Relaxed structures from a DFT study of the etch step (*O)3Si(CH3) + HF(g) + HF(g) → (*O)3SiF + CH4(g) + HF(g) (HF replacing CH3, with a second HF as the proton's relay) on amorphous SiO2 with 4.1 Si-CH3 per nm²

They can include metastable forms, forms that only their symmetry keeps from distorting, and reference structures, such as a clean host or a free molecule. Many lattices were held, and may come from another functional. Learned potentials proposed many of the starting structures, and made any amorphous part.

A slab (6 C, 2 F, 26 H, 54 O and 29 Si atoms), relaxed in r2SCAN+rVV10 with the first 34 atoms held:
117
Lattice="12.0481 0 0 -0.1842 12.0409 0 0 0 25" pbc="T T F"
H 6.495 8.504 6
H 1.397 2.37 6.221
H 5.891 4.253 6.189
H 11.44 11.547 6.235
O 0.269 11.591 6.618
O 0.771 2.226 6.933
O 8.161 3.645 7.092
H 10.633 4.226 7.212
Si 6.606 3.958 7.436
Si 6.571 8.685 7.449
Si 0.771 0.764 7.654
O 7.192 10.182 7.744
H 2.94 4.14 7.884
Si 9.444 3.98 8.027
O 5.941 2.668 8.148
O 7.549 7.546 8.092
O 5.076 8.57 8.086
O 2.237 0.405 8.21
O 6.488 5.182 8.481
O 9.145 0.083 8.704
O 11.695 0.874 8.784
O 9.067 5.368 8.81
O 3.884 10.753 8.875
O 9.703 2.679 8.951
Si 7.654 6.183 8.968
Si 7.948 10.878 9.001
Si 3.326 0.06 9.347
Si 10.2 1.178 9.301
Si 4.285 9.267 9.312
O 8.806 9.659 9.647
O 2.968 8.441 9.835
O 6.863 11.426 10.101
O 5.329 9.28 10.562
O 2.308 11.819 10.685
Si 2.996 4.302 9.334
O 2.984 5.897 9.479
O 4.47 1.164 9.659
Si 5.358 2.518 9.668
O 4.366 3.745 9.987
O 1.777 3.625 10.168
O 7.327 6.457 10.526
Si 2.856 7.03 10.592
O 6.515 2.624 10.814
O 10.332 1.085 10.902
Si 9.219 9.484 11.205
O 1.429 6.826 11.341
O 10.697 10.055 11.435
O 11.709 3.269 11.587
O 4.152 7.026 11.582
Si 1.28 3.334 11.686
O 9.044 7.971 11.717
Si 7.101 11.451 11.714
O 9.016 3.14 11.825
Si 10.438 2.329 11.939
Si 4.982 8.4 11.917
Si 7.57 2.405 12.03
Si 7.702 7.086 11.965
Si 2.029 0.321 12.131
O 7.918 0.836 12.067
O 8.201 10.352 12.097
O 1.981 1.955 12.217
O 0.339 11.864 12.351
O 6.424 7.965 12.515
O 1.66 4.594 12.677
Si 11.451 10.623 12.743
O 5.882 11.206 12.747
Si 1.171 6.151 12.797
O 3.956 9.243 12.844
O 8.046 5.981 13.069
O 0.331 9.365 13.175
O 2.795 11.665 13.249
O 10.734 1.77 13.413
O 11.711 6.208 13.407
O 7.047 2.725 13.538
O 1.932 7.193 13.816
Si 3.386 10.309 13.931
O 10.421 11.198 13.872
H 10.383 4.314 14.2
H 8.896 3.464 14.322
Si 1.164 8.56 14.299
Si 6.001 11.182 14.412
Si 10.318 0.658 14.52
Si 8.548 5.859 14.629
H 7.131 9.074 14.722
H 8.328 10.358 14.741
O 8.753 0.972 14.847
C 9.459 4.26 14.78
O 6.201 0.668 14.92
Si 7.34 1.808 14.897
O 9.725 6.983 14.942
O 2.258 9.586 14.86
O 4.569 10.644 14.947
Si 11.3 6.624 14.963
C 7.324 10.094 15.063
O 0.019 8.065 15.358
H 6.308 5.435 15.524
H 6.71 7.152 15.585
C 7.11 6.146 15.74
H 0.353 0.73 15.8
H 9.71 3.989 15.806
H -0.065 4.398 15.857
C 11.338 0.833 16.035
C 11.958 5.43 16.206
H 11.121 9.02 16.204
H 7.289 10.101 16.157
H 11.186 1.808 16.505
C 7.106 2.746 16.458
H 6.078 3.12 16.494
H 0.931 5.73 16.457
H 7.779 3.578 16.64
H 11.081 0.058 16.762
H 7.391 6.062 16.792
F 10.501 9.467 16.788
H 11.368 5.483 17.125
H 7.215 2.03 17.278
H 9.867 8.144 17.577
F 9.673 7.304 17.955

A slab (6 C, 2 F, 26 H, 54 O and 29 Si atoms), relaxed in r2SCAN+rVV10 with the first 34 atoms held:
117
Lattice="12.0481 0 0 -0.1842 12.0409 0 0 0 25" pbc="T T F"
H 6.495 8.504 6
H 1.397 2.37 6.221
H 5.891 4.253 6.189
H 11.44 11.547 6.235
O 0.269 11.591 6.618
O 0.771 2.226 6.933
O 8.161 3.645 7.092
H 10.633 4.226 7.212
Si 6.606 3.958 7.436
Si 6.571 8.685 7.449
Si 0.771 0.764 7.654
O 7.192 10.182 7.744
H 2.94 4.14 7.884
Si 9.444 3.98 8.027
O 5.941 2.668 8.148
O 7.549 7.546 8.092
O 5.076 8.57 8.086
O 2.237 0.405 8.21
O 6.488 5.182 8.481
O 9.145 0.083 8.704
O 11.695 0.874 8.784
O 9.067 5.368 8.81
O 3.884 10.753 8.875
O 9.703 2.679 8.951
Si 7.654 6.183 8.968
Si 7.948 10.878 9.001
Si 3.326 0.06 9.347
Si 10.2 1.178 9.301
Si 4.285 9.267 9.312
O 8.806 9.659 9.647
O 2.968 8.441 9.835
O 6.863 11.426 10.101
O 5.329 9.28 10.562
O 2.308 11.819 10.685
Si 2.992 4.301 9.334
O 2.98 5.896 9.482
O 4.471 1.164 9.66
Si 5.356 2.52 9.668
O 4.362 3.745 9.987
O 1.771 3.622 10.163
O 7.32 6.462 10.523
Si 2.849 7.032 10.593
O 6.515 2.634 10.814
O 10.327 1.079 10.903
Si 9.22 9.481 11.205
O 1.414 6.833 11.333
O 10.707 10.029 11.437
O 11.704 3.261 11.586
O 4.142 7.029 11.585
Si 1.274 3.334 11.682
O 9.033 7.971 11.727
Si 7.103 11.455 11.712
O 9.021 3.139 11.83
Si 10.438 2.321 11.943
Si 4.975 8.402 11.918
Si 7.568 2.415 12.032
Si 7.689 7.086 11.963
Si 2.025 0.32 12.131
O 7.906 0.845 12.07
O 8.21 10.363 12.093
O 1.977 1.955 12.21
O 0.336 11.858 12.347
O 6.416 7.964 12.519
O 1.641 4.604 12.664
Si 11.458 10.609 12.743
O 5.883 11.203 12.741
Si 1.166 6.161 12.792
O 3.953 9.252 12.843
O 8.03 5.963 13.054
O 0.343 9.363 13.191
O 2.789 11.669 13.255
O 10.738 1.761 13.418
O 11.694 6.218 13.404
O 7.053 2.746 13.54
O 1.936 7.195 13.801
Si 3.383 10.311 13.936
O 10.408 11.185 13.854
H 10.418 4.339 14.195
Si 1.176 8.556 14.323
H 8.976 3.419 14.379
Si 5.996 11.191 14.405
Si 10.303 0.639 14.51
Si 8.524 5.823 14.61
H 8.318 10.338 14.692
O 8.737 0.962 14.825
C 9.503 4.266 14.786
H 7.095 9.078 14.769
O 6.187 0.682 14.904
Si 7.333 1.813 14.888
Si 11.237 6.749 14.889
O 9.66 7 14.935
O 2.269 9.585 14.873
O 4.57 10.652 14.946
H 2.525 2.314 15.129
H 0.931 3.104 15.071
C 7.321 10.106 15.06
O 0.033 8.048 15.36
H 2.38 4.049 15.496
H 6.275 5.396 15.494
C 1.893 3.079 15.585
H 6.695 7.104 15.59
C 7.085 6.092 15.726
H 9.79 4.058 15.818
H 0.292 0.603 15.874
F 11.68 5.641 15.963
C 11.274 0.759 16.06
H 7.319 10.159 16.154
H 11.154 1.735 16.536
C 7.121 2.735 16.461
H 6.107 3.144 16.502
H 1.739 2.847 16.639
H 7.826 3.537 16.655
H 1.218 5.964 16.803
H 7.35 5.976 16.78
H 10.758 12.033 16.765
F 2.067 6.228 17.071
H 7.204 2.003 17.271

A slab (6 C, 2 F, 26 H, 54 O and 29 Si atoms), relaxed in r2SCAN+rVV10 with the first 34 atoms held:
117
Lattice="12.0481 0 0 -0.1842 12.0409 0 0 0 25" pbc="T T F"
H 6.495 8.504 6
H 1.397 2.37 6.221
H 5.891 4.253 6.189
H 11.44 11.547 6.235
O 0.269 11.591 6.618
O 0.771 2.226 6.933
O 8.161 3.645 7.092
H 10.633 4.226 7.212
Si 6.606 3.958 7.436
Si 6.571 8.685 7.449
Si 0.771 0.764 7.654
O 7.192 10.182 7.744
H 2.94 4.14 7.884
Si 9.444 3.98 8.027
O 5.941 2.668 8.148
O 7.549 7.546 8.092
O 5.076 8.57 8.086
O 2.237 0.405 8.21
O 6.488 5.182 8.481
O 9.145 0.083 8.704
O 11.695 0.874 8.784
O 9.067 5.368 8.81
O 3.884 10.753 8.875
O 9.703 2.679 8.951
Si 7.654 6.183 8.968
Si 7.948 10.878 9.001
Si 3.326 0.06 9.347
Si 10.2 1.178 9.301
Si 4.285 9.267 9.312
O 8.806 9.659 9.647
O 2.968 8.441 9.835
O 6.863 11.426 10.101
O 5.329 9.28 10.562
O 2.308 11.819 10.685
Si 2.998 4.302 9.334
O 2.987 5.897 9.478
O 4.47 1.164 9.659
Si 5.359 2.518 9.668
O 4.367 3.744 9.988
O 1.777 3.627 10.168
O 7.326 6.457 10.526
Si 2.857 7.029 10.591
O 6.515 2.622 10.817
O 10.333 1.085 10.902
Si 9.218 9.483 11.205
O 1.429 6.825 11.338
O 10.697 10.053 11.431
O 11.708 3.27 11.586
O 4.151 7.027 11.583
Si 1.279 3.336 11.685
O 9.043 7.97 11.717
Si 7.102 11.452 11.714
O 9.016 3.14 11.827
Si 10.438 2.33 11.939
Si 4.981 8.4 11.916
Si 7.57 2.404 12.033
Si 7.7 7.087 11.964
Si 2.029 0.323 12.13
O 7.923 0.836 12.067
O 8.2 10.351 12.097
O 1.981 1.957 12.216
O 0.337 11.869 12.347
O 6.423 7.966 12.514
O 1.658 4.595 12.678
Si 11.451 10.626 12.736
O 5.882 11.212 12.747
Si 1.17 6.152 12.795
O 3.956 9.245 12.843
O 8.044 5.982 13.069
O 0.338 9.371 13.167
O 2.793 11.666 13.25
O 10.738 1.773 13.414
O 11.711 6.21 13.405
O 7.048 2.72 13.541
O 1.93 7.195 13.815
Si 3.388 10.311 13.931
O 10.42 11.197 13.866
H 10.377 4.321 14.198
H 8.892 3.47 14.332
Si 1.165 8.566 14.294
Si 6.004 11.181 14.412
Si 10.323 0.657 14.518
Si 8.545 5.867 14.63
H 7.147 9.074 14.686
H 8.333 10.367 14.75
C 9.456 4.269 14.784
O 6.21 0.664 14.93
O 8.759 0.974 14.85
Si 7.345 1.807 14.902
O 9.723 6.991 14.938
O 2.26 9.587 14.86
O 4.571 10.645 14.946
Si 11.298 6.633 14.958
C 7.326 10.087 15.052
O 0.017 8.074 15.35
H 6.313 5.434 15.545
H 6.69 7.157 15.554
C 7.105 6.163 15.738
H 0.363 0.715 15.79
H 9.712 4.004 15.809
H 11.963 4.411 15.882
C 11.348 0.817 16.03
H 7.278 10.068 16.145
C 11.954 5.449 16.211
H 11.111 9.007 16.222
H 0.935 5.741 16.445
H 11.199 1.786 16.513
C 7.111 2.749 16.461
H 6.084 3.125 16.493
H 7.785 3.579 16.645
H 11.094 0.033 16.749
H 7.393 6.114 16.791
F 10.491 9.438 16.818
H 11.374 5.524 17.135
H 7.216 2.034 17.284
H 9.8 8.132 17.576
F 9.552 7.308 17.958

A slab (6 C, 2 F, 26 H, 54 O and 29 Si atoms), relaxed in r2SCAN+rVV10 with the first 34 atoms held:
117
Lattice="12.0481 0 0 -0.1842 12.0409 0 0 0 25" pbc="T T F"
H 6.495 8.504 6
H 1.397 2.37 6.221
H 5.891 4.253 6.189
H 11.44 11.547 6.235
O 0.269 11.591 6.618
O 0.771 2.226 6.933
O 8.161 3.645 7.092
H 10.633 4.226 7.212
Si 6.606 3.958 7.436
Si 6.571 8.685 7.449
Si 0.771 0.764 7.654
O 7.192 10.182 7.744
H 2.94 4.14 7.884
Si 9.444 3.98 8.027
O 5.941 2.668 8.148
O 7.549 7.546 8.092
O 5.076 8.57 8.086
O 2.237 0.405 8.21
O 6.488 5.182 8.481
O 9.145 0.083 8.704
O 11.695 0.874 8.784
O 9.067 5.368 8.81
O 3.884 10.753 8.875
O 9.703 2.679 8.951
Si 7.654 6.183 8.968
Si 7.948 10.878 9.001
Si 3.326 0.06 9.347
Si 10.2 1.178 9.301
Si 4.285 9.267 9.312
O 8.806 9.659 9.647
O 2.968 8.441 9.835
O 6.863 11.426 10.101
O 5.329 9.28 10.562
O 2.308 11.819 10.685
Si 2.997 4.301 9.334
O 2.986 5.897 9.477
O 4.47 1.164 9.659
Si 5.359 2.518 9.669
O 4.366 3.745 9.987
O 1.775 3.626 10.167
O 7.332 6.453 10.529
Si 2.855 7.029 10.59
O 6.51 2.624 10.822
O 10.328 1.08 10.901
Si 9.216 9.489 11.207
O 1.424 6.825 11.334
O 10.691 10.063 11.448
O 11.7 3.268 11.575
O 4.149 7.025 11.582
Si 1.27 3.332 11.681
O 9.047 7.975 11.716
Si 7.094 11.453 11.714
O 9.012 3.137 11.828
Si 10.433 2.325 11.936
Si 4.982 8.397 11.916
Si 7.565 2.402 12.039
Si 7.708 7.088 11.964
Si 2.028 0.319 12.132
O 7.916 0.835 12.069
O 8.191 10.351 12.096
O 1.971 1.954 12.215
O 0.342 11.854 12.358
O 6.423 7.955 12.512
O 1.641 4.593 12.677
O 5.869 11.215 12.74
Si 1.163 6.152 12.789
O 3.958 9.241 12.845
Si 11.449 10.62 12.758
O 8.073 5.993 13.074
O 0.321 9.35 13.183
O 2.797 11.666 13.249
O 10.743 1.764 13.403
O 11.704 6.224 13.408
O 7.05 2.718 13.55
O 1.935 7.187 13.807
Si 3.39 10.31 13.93
O 10.435 11.195 13.901
H 10.393 4.307 14.178
H 8.916 3.441 14.318
Si 1.171 8.555 14.297
Si 6.003 11.172 14.408
Si 10.334 0.666 14.531
Si 8.559 5.839 14.633
H 7.11 9.052 14.63
H 8.319 10.33 14.703
O 8.767 0.971 14.843
C 9.475 4.244 14.768
O 6.215 0.654 14.928
Si 7.351 1.794 14.907
O 2.261 9.583 14.856
O 4.568 10.646 14.948
Si 11.315 6.617 14.972
O 9.733 6.952 15.01
C 7.315 10.054 15.015
O 0.046 8.046 15.374
H 6.29 5.424 15.453
H 6.724 7.129 15.596
C 7.098 6.109 15.722
H 0.383 0.733 15.79
H 9.741 3.974 15.79
H -0.006 4.379 15.788
C 11.376 0.911 16.018
H 7.292 10.028 16.107
C -0.042 5.397 16.176
H 11.276 1.937 16.383
H 0.979 5.702 16.421
C 7.13 2.721 16.476
H 6.101 3.085 16.534
H 7.801 3.557 16.65
H 11.549 8.905 16.568
H 11.077 0.238 16.825
H 7.334 5.972 16.781
H 11.438 5.389 17.111
H 7.266 1.998 17.286
F 11.265 9.389 17.349
H 9.885 10.23 17.441
F 9.146 10.81 17.514

A slab (6 C, 2 F, 26 H, 54 O and 29 Si atoms), relaxed in r2SCAN+rVV10 with the first 34 atoms held:
117
Lattice="12.0481 0 0 -0.1842 12.0409 0 0 0 25" pbc="T T F"
H 6.495 8.504 6
H 1.397 2.37 6.221
H 5.891 4.253 6.189
H 11.44 11.547 6.235
O 0.269 11.591 6.618
O 0.771 2.226 6.933
O 8.161 3.645 7.092
H 10.633 4.226 7.212
Si 6.606 3.958 7.436
Si 6.571 8.685 7.449
Si 0.771 0.764 7.654
O 7.192 10.182 7.744
H 2.94 4.14 7.884
Si 9.444 3.98 8.027
O 5.941 2.668 8.148
O 7.549 7.546 8.092
O 5.076 8.57 8.086
O 2.237 0.405 8.21
O 6.488 5.182 8.481
O 9.145 0.083 8.704
O 11.695 0.874 8.784
O 9.067 5.368 8.81
O 3.884 10.753 8.875
O 9.703 2.679 8.951
Si 7.654 6.183 8.968
Si 7.948 10.878 9.001
Si 3.326 0.06 9.347
Si 10.2 1.178 9.301
Si 4.285 9.267 9.312
O 8.806 9.659 9.647
O 2.968 8.441 9.835
O 6.863 11.426 10.101
O 5.329 9.28 10.562
O 2.308 11.819 10.685
Si 2.998 4.304 9.334
O 2.991 5.899 9.477
O 4.47 1.164 9.659
Si 5.358 2.518 9.668
O 4.367 3.745 9.988
O 1.778 3.629 10.169
O 7.331 6.456 10.528
Si 2.855 7.03 10.592
O 6.515 2.623 10.815
O 10.336 1.084 10.902
Si 9.224 9.487 11.203
O 1.424 6.817 11.336
O 10.702 10.057 11.43
O 11.706 3.275 11.581
O 4.149 7.028 11.584
Si 1.277 3.338 11.685
O 9.05 7.974 11.714
Si 7.105 11.452 11.713
O 9.018 3.14 11.823
Si 10.441 2.331 11.935
Si 4.983 8.399 11.918
Si 7.571 2.404 12.029
Si 7.708 7.091 11.963
Si 2.035 0.32 12.134
O 7.924 0.836 12.066
O 8.204 10.352 12.096
O 1.971 1.954 12.215
O 0.354 11.843 12.373
O 6.427 7.962 12.513
O 1.654 4.594 12.682
Si 11.454 10.606 12.749
O 5.887 11.212 12.749
Si 1.177 6.155 12.802
O 3.965 9.249 12.847
O 8.073 5.993 13.069
O 0.308 9.332 13.185
O 2.82 11.68 13.244
O 10.745 1.769 13.407
O 11.726 6.218 13.44
O 7.053 2.724 13.539
O 1.957 7.203 13.796
Si 3.395 10.318 13.93
O 10.414 11.191 13.866
H 10.402 4.319 14.176
H 8.92 3.456 14.301
Si 1.182 8.555 14.301
Si 6.006 11.184 14.414
Si 10.326 0.653 14.508
Si 8.566 5.85 14.627
H 7.128 9.071 14.709
H 8.329 10.353 14.735
O 8.766 0.973 14.848
C 9.482 4.252 14.76
O 2.251 9.612 14.846
O 6.216 0.668 14.929
Si 7.351 1.809 14.898
Si 11.319 6.632 14.997
O 9.735 6.969 14.996
O 4.575 10.651 14.95
C 7.325 10.087 15.058
O 0.063 8.054 15.389
H 6.3 5.429 15.463
H 6.724 7.133 15.595
C 7.109 6.117 15.721
H 0.369 0.687 15.783
H 9.742 3.974 15.781
H -0.06 4.4 15.875
C 11.356 0.812 16.02
C -0.08 5.428 16.237
H 7.285 10.087 16.152
H 11.225 1.791 16.488
C 7.128 2.751 16.457
H 6.117 3.167 16.482
H 0.944 5.722 16.49
H 7.833 3.554 16.65
H 11.09 0.048 16.755
H 7.351 5.986 16.779
H 0.257 8.475 16.899
F 2.672 7.348 17.146
H 11.384 5.455 17.163
H 7.197 2.029 17.277
H 2.011 7.878 17.556
F 0.55 8.649 17.797

A slab (6 C, 2 F, 26 H, 54 O and 29 Si atoms), relaxed in r2SCAN+rVV10 with the first 34 atoms held:
117
Lattice="12.0481 0 0 -0.1842 12.0409 0 0 0 25" pbc="T T F"
H 6.495 8.504 6
H 1.397 2.37 6.221
H 5.891 4.253 6.189
H 11.44 11.547 6.235
O 0.269 11.591 6.618
O 0.771 2.226 6.933
O 8.161 3.645 7.092
H 10.633 4.226 7.212
Si 6.606 3.958 7.436
Si 6.571 8.685 7.449
Si 0.771 0.764 7.654
O 7.192 10.182 7.744
H 2.94 4.14 7.884
Si 9.444 3.98 8.027
O 5.941 2.668 8.148
O 7.549 7.546 8.092
O 5.076 8.57 8.086
O 2.237 0.405 8.21
O 6.488 5.182 8.481
O 9.145 0.083 8.704
O 11.695 0.874 8.784
O 9.067 5.368 8.81
O 3.884 10.753 8.875
O 9.703 2.679 8.951
Si 7.654 6.183 8.968
Si 7.948 10.878 9.001
Si 3.326 0.06 9.347
Si 10.2 1.178 9.301
Si 4.285 9.267 9.312
O 8.806 9.659 9.647
O 2.968 8.441 9.835
O 6.863 11.426 10.101
O 5.329 9.28 10.562
O 2.308 11.819 10.685
Si 2.998 4.301 9.334
O 2.989 5.897 9.477
O 4.469 1.164 9.658
Si 5.358 2.517 9.667
O 4.366 3.743 9.988
O 1.776 3.627 10.167
O 7.331 6.457 10.527
Si 2.858 7.029 10.59
O 6.514 2.621 10.814
O 10.331 1.084 10.902
Si 9.221 9.486 11.204
O 1.427 6.826 11.333
O 10.699 10.058 11.43
O 11.706 3.269 11.582
O 4.151 7.026 11.583
Si 1.276 3.334 11.683
O 9.049 7.974 11.716
Si 7.101 11.45 11.715
O 9.013 3.14 11.824
Si 10.435 2.331 11.937
Si 4.984 8.399 11.917
Si 7.567 2.403 12.031
Si 7.707 7.089 11.965
Si 2.029 0.322 12.131
O 7.919 0.835 12.069
O 8.201 10.351 12.097
O 1.98 1.957 12.215
O 0.339 11.867 12.353
O 6.426 7.964 12.513
O 1.651 4.595 12.676
Si 11.445 10.63 12.74
O 5.882 11.205 12.748
Si 1.164 6.153 12.787
O 3.956 9.242 12.844
O 8.064 5.991 13.072
O 0.32 9.369 13.182
O 2.794 11.664 13.25
O 10.733 1.778 13.413
O 11.702 6.214 13.394
O 7.042 2.723 13.537
O 1.924 7.192 13.809
Si 3.388 10.308 13.931
O 10.409 11.206 13.86
H 10.37 4.316 14.188
H 8.888 3.462 14.319
Si 1.161 8.562 14.296
Si 6.004 11.178 14.415
Si 10.315 0.663 14.518
Si 8.541 5.857 14.638
H 7.152 9.075 14.702
C 9.452 4.257 14.777
H 8.332 10.374 14.77
O 6.202 0.665 14.922
O 8.753 0.982 14.854
Si 7.334 1.809 14.899
O 2.258 9.583 14.857
O 4.569 10.643 14.947
Si 11.306 6.617 14.955
O 9.729 6.966 14.982
C 7.325 10.09 15.065
O 0.022 8.056 15.359
H 6.272 5.46 15.454
H 6.72 7.165 15.6
C 7.083 6.142 15.722
H 0.361 0.706 15.778
H 9.713 3.98 15.798
H -0.043 4.381 15.809
C 11.349 0.828 16.024
H 11.107 9.038 16.144
C -0.059 5.408 16.173
H 7.266 10.067 16.158
H 0.968 5.704 16.406
H 11.218 1.808 16.489
C 7.09 2.755 16.453
H 6.064 3.132 16.478
H 7.763 3.586 16.636
F 10.503 9.584 16.657
H 11.088 0.06 16.756
H 7.326 6.018 16.78
H 11.423 5.435 17.109
H 7.19 2.043 17.279
H 9.261 8.687 17.259
F 8.581 8.173 17.657

A slab (5 C, 1 F, 21 H, 54 O and 29 Si atoms), relaxed in r2SCAN+rVV10 with the first 34 atoms held:
110
Lattice="12.0481 0 0 -0.1842 12.0409 0 0 0 25" pbc="T T F"
H 6.495 8.504 6
H 1.397 2.37 6.221
H 5.891 4.253 6.189
H 11.44 11.547 6.235
O 0.269 11.591 6.618
O 0.771 2.226 6.933
O 8.161 3.645 7.092
H 10.633 4.226 7.212
Si 6.606 3.958 7.436
Si 6.571 8.685 7.449
Si 0.771 0.764 7.654
O 7.192 10.182 7.744
H 2.94 4.14 7.884
Si 9.444 3.98 8.027
O 5.941 2.668 8.148
O 7.549 7.546 8.092
O 5.076 8.57 8.086
O 2.237 0.405 8.21
O 6.488 5.182 8.481
O 9.145 0.083 8.704
O 11.695 0.874 8.784
O 9.067 5.368 8.81
O 3.884 10.753 8.875
O 9.703 2.679 8.951
Si 7.654 6.183 8.968
Si 7.948 10.878 9.001
Si 3.326 0.06 9.347
Si 10.2 1.178 9.301
Si 4.285 9.267 9.312
O 8.806 9.659 9.647
O 2.968 8.441 9.835
O 6.863 11.426 10.101
O 5.329 9.28 10.562
O 2.308 11.819 10.685
Si 2.997 4.303 9.335
O 2.987 5.899 9.477
O 4.47 1.165 9.659
Si 5.357 2.519 9.668
O 4.367 3.747 9.987
O 1.78 3.628 10.172
O 7.321 6.459 10.524
Si 2.851 7.03 10.591
O 6.514 2.626 10.816
O 10.33 1.082 10.902
Si 9.219 9.481 11.206
O 1.421 6.819 11.334
O 10.702 10.036 11.443
O 11.705 3.27 11.577
O 4.146 7.028 11.582
Si 1.275 3.336 11.687
O 9.037 7.969 11.721
Si 7.104 11.456 11.712
O 9.018 3.144 11.821
Si 10.438 2.33 11.934
Si 4.979 8.399 11.916
Si 7.571 2.41 12.03
Si 7.695 7.085 11.963
Si 2.025 0.318 12.132
O 7.919 0.841 12.069
O 8.203 10.356 12.095
O 1.971 1.953 12.217
O 0.338 11.853 12.353
O 6.42 7.962 12.517
O 1.643 4.596 12.682
O 5.883 11.216 12.744
Si 1.172 6.158 12.8
O 3.962 9.249 12.845
Si 11.454 10.609 12.751
O 8.038 5.969 13.06
O 0.332 9.358 13.201
O 2.793 11.665 13.251
O 10.737 1.77 13.406
O 11.707 6.223 13.416
O 7.057 2.735 13.54
O 1.951 7.198 13.797
Si 3.388 10.31 13.934
O 10.411 11.194 13.865
H 10.422 4.328 14.195
Si 1.175 8.551 14.324
H 8.957 3.438 14.355
Si 6.001 11.192 14.407
Si 10.32 0.655 14.508
Si 8.548 5.835 14.612
H 7.114 9.077 14.734
H 8.324 10.352 14.705
O 8.757 0.971 14.846
C 9.502 4.265 14.779
O 6.206 0.676 14.922
Si 7.348 1.813 14.895
Si 11.26 6.726 14.919
O 9.681 7.008 14.937
O 2.273 9.582 14.869
O 4.573 10.655 14.947
C 7.325 10.1 15.054
O 0.061 8.031 15.381
H 6.297 5.405 15.492
H 6.721 7.113 15.614
C 7.108 6.097 15.733
H 0.352 0.662 15.795
H 9.78 4.038 15.809
C 11.341 0.819 16.022
F 11.667 5.605 15.963
H 7.309 10.128 16.148
H 11.234 1.813 16.465
C 7.127 2.748 16.46
H 6.111 3.151 16.495
H 7.828 3.555 16.646
H 11.048 0.077 16.77
H 7.376 5.964 16.785
H 7.213 2.024 17.276

A slab (5 C, 1 F, 21 H, 54 O and 29 Si atoms), relaxed in r2SCAN+rVV10 with the first 34 atoms held:
110
Lattice="12.0481 0 0 -0.1842 12.0409 0 0 0 25" pbc="T T F"
H 6.495 8.504 6
H 1.397 2.37 6.221
H 5.891 4.253 6.189
H 11.44 11.547 6.235
O 0.269 11.591 6.618
O 0.771 2.226 6.933
O 8.161 3.645 7.092
H 10.633 4.226 7.212
Si 6.606 3.958 7.436
Si 6.571 8.685 7.449
Si 0.771 0.764 7.654
O 7.192 10.182 7.744
H 2.94 4.14 7.884
Si 9.444 3.98 8.027
O 5.941 2.668 8.148
O 7.549 7.546 8.092
O 5.076 8.57 8.086
O 2.237 0.405 8.21
O 6.488 5.182 8.481
O 9.145 0.083 8.704
O 11.695 0.874 8.784
O 9.067 5.368 8.81
O 3.884 10.753 8.875
O 9.703 2.679 8.951
Si 7.654 6.183 8.968
Si 7.948 10.878 9.001
Si 3.326 0.06 9.347
Si 10.2 1.178 9.301
Si 4.285 9.267 9.312
O 8.806 9.659 9.647
O 2.968 8.441 9.835
O 6.863 11.426 10.101
O 5.329 9.28 10.562
O 2.308 11.819 10.685
Si 2.997 4.304 9.335
O 2.987 5.899 9.478
O 4.47 1.165 9.659
Si 5.357 2.52 9.668
O 4.366 3.747 9.987
O 1.779 3.629 10.171
O 7.32 6.461 10.523
Si 2.851 7.03 10.593
O 6.513 2.628 10.818
O 10.328 1.079 10.902
Si 9.22 9.481 11.205
O 1.421 6.821 11.335
O 10.703 10.034 11.441
O 11.704 3.267 11.575
O 4.146 7.029 11.584
Si 1.274 3.337 11.686
O 9.037 7.97 11.721
Si 7.103 11.455 11.713
O 9.018 3.141 11.821
Si 10.438 2.328 11.934
Si 4.979 8.4 11.917
Si 7.57 2.411 12.032
Si 7.695 7.085 11.961
Si 2.025 0.32 12.131
O 7.914 0.841 12.071
O 8.206 10.357 12.094
O 1.972 1.955 12.216
O 0.336 11.855 12.349
O 6.421 7.962 12.518
O 1.639 4.597 12.682
Si 11.457 10.609 12.748
O 5.884 11.21 12.746
Si 1.169 6.159 12.801
O 3.963 9.249 12.848
O 8.04 5.965 13.053
O 0.34 9.361 13.194
O 2.791 11.665 13.251
O 10.739 1.767 13.405
O 11.703 6.227 13.415
O 7.062 2.737 13.544
O 1.948 7.198 13.799
Si 3.387 10.311 13.935
O 10.416 11.19 13.865
H 10.425 4.334 14.187
Si 1.175 8.553 14.322
H 8.969 3.431 14.36
Si 6.001 11.192 14.409
Si 10.326 0.652 14.509
Si 8.545 5.831 14.607
H 8.32 10.339 14.697
O 8.763 0.967 14.846
C 9.508 4.266 14.776
H 7.101 9.075 14.758
O 6.21 0.678 14.919
Si 7.354 1.811 14.896
Si 11.254 6.732 14.917
O 9.674 7.008 14.936
O 2.273 9.582 14.871
O 4.571 10.659 14.948
C 7.323 10.101 15.06
O 0.053 8.04 15.375
H 6.291 5.393 15.464
H 6.705 7.103 15.583
C 7.094 6.089 15.715
H 0.363 0.667 15.793
H 9.794 4.048 15.805
C 11.352 0.815 16.021
F 11.665 5.617 15.965
H 7.318 10.144 16.154
H 11.237 1.804 16.472
C 7.144 2.742 16.465
H 6.132 3.154 16.505
H 7.852 3.543 16.655
H 11.064 0.065 16.763
H 7.347 5.964 16.771
H 7.226 2.012 17.277
